Relaxed structures from a DFT study of these cases:
- a (111) superlattice of perovskite SrTiO3 and SrHfO3; 1 and 3 cation planes in turn, stress-free
- perovskite SrHfO3; stress-free

They can include metastable forms, forms that only their symmetry keeps from distorting, and reference structures, such as a clean host or a free molecule. Many lattices were held, and may come from another functional. Learned potentials proposed many of the starting structures, and made any amorphous part.

A crystal, started in the perovskite structure (Hf3Sr4TiO12), loosely relaxed in PBEsol with the lattice free:
{"group": "P-1", "cell": {"a": 5.691, "b": 9.86, "c": 9.874, "alpha": 70.74, "beta": 89.96, "gamma": 89.95}, "sites": [["Hf", "1c", 0, 0.5, 0], ["Hf", "1d", 0.5, 0, 0], ["Hf", "2i", 0.0004, 0.7495, 0.2518], ["Hf", "2i", 0.4977, 0.7522, 0.7455], ["O", "2i", 0.0585, 0.1258, 0.6167], ["O", "2i", 0.073, 0.6336, 0.1173], ["O", "2i", 0.2167, 0.6215, 0.8367], ["O", "2i", 0.2176, 0.9096, 0.1294], ["O", "2i", 0.2188, 0.1199, 0.3529], ["O", "2i", 0.2306, 0.4077, 0.6227], ["O", "2i", 0.2662, 0.8768, 0.5905], ["O", "2i", 0.2827, 0.1619, 0.8767], ["O", "2i", 0.2833, 0.6489, 0.3809], ["O", "2i", 0.2838, 0.3708, 0.0934], ["O", "2i", 0.4286, 0.8853, 0.863], ["O", "2i", 0.4409, 0.381, 0.3776], ["Sr", "2i", 0.0037, 0.6382, 0.6073], ["Sr", "2i", 0.0066, 0.1357, 0.1204], ["Sr", "2i", 0.4924, 0.3915, 0.8548], ["Sr", "2i", 0.4973, 0.8828, 0.3698], ["Ti", "1b", 0, 0, 0.5], ["Ti", "1h", 0.5, 0.5, 0.5]]}

A crystal, started in the perovskite structure (Hf3Sr4TiO12), relaxed in PBEsol with the lattice free:
{"group": "P2_1/c", "cell": {"a": 9.857, "b": 5.709, "c": 9.85, "beta": 109.36}, "sites": [["Hf", "2a", 0, 0, 0], ["Hf", "4e", 0.2528, 0.5006, 0.2496], ["O", "4e", 0.0899, 0.5136, 0.3373], ["O", "4e", 0.1301, 0.2183, 0.5903], ["O", "4e", 0.1629, 0.7165, 0.6213], ["O", "4e", 0.3529, 0.22, 0.3808], ["O", "4e", 0.3768, 0.7309, 0.4073], ["O", "4e", 0.4093, 0.0118, 0.6496], ["Sr", "4e", 0.1358, 0.5244, 0.8794], ["Sr", "4e", 0.3793, 0.0233, 0.1236], ["Ti", "2d", 0.5, 0, 0.5]]}

A crystal, started in the perovskite structure (Hf3Sr4TiO12), relaxed in r2SCAN+rVV10 with the lattice free:
{"group": "P2_1/c", "cell": {"a": 9.874, "b": 5.708, "c": 9.866, "beta": 109.31}, "sites": [["Hf", "2a", 0, 0, 0], ["Hf", "4e", 0.2529, 0.5007, 0.2496], ["O", "4e", 0.092, 0.5109, 0.3393], ["O", "4e", 0.1298, 0.2199, 0.5925], ["O", "4e", 0.1608, 0.7183, 0.6216], ["O", "4e", 0.3545, 0.2218, 0.3808], ["O", "4e", 0.3767, 0.7327, 0.4055], ["O", "4e", 0.4078, 0.0098, 0.6482], ["Sr", "4e", 0.1348, 0.5209, 0.8787], ["Sr", "4e", 0.3795, 0.0195, 0.124], ["Ti", "2d", 0.5, 0, 0.5]]}

A crystal, started in the perovskite structure (Hf3Sr4TiO12), relaxed in LDA with the lattice free:
{"group": "P2_1/c", "cell": {"a": 9.771, "b": 5.661, "c": 9.764, "beta": 109.36}, "sites": [["Hf", "2a", 0, 0, 0], ["Hf", "4e", 0.2529, 0.5006, 0.2497], ["O", "4e", 0.0885, 0.5149, 0.3358], ["O", "4e", 0.1302, 0.2168, 0.5888], ["O", "4e", 0.1645, 0.7149, 0.6213], ["O", "4e", 0.3518, 0.2184, 0.3808], ["O", "4e", 0.377, 0.7295, 0.4088], ["O", "4e", 0.4105, 0.0128, 0.6505], ["Sr", "4e", 0.1361, 0.5266, 0.8796], ["Sr", "4e", 0.3793, 0.0257, 0.1234], ["Ti", "2d", 0.5, 0, 0.5]]}
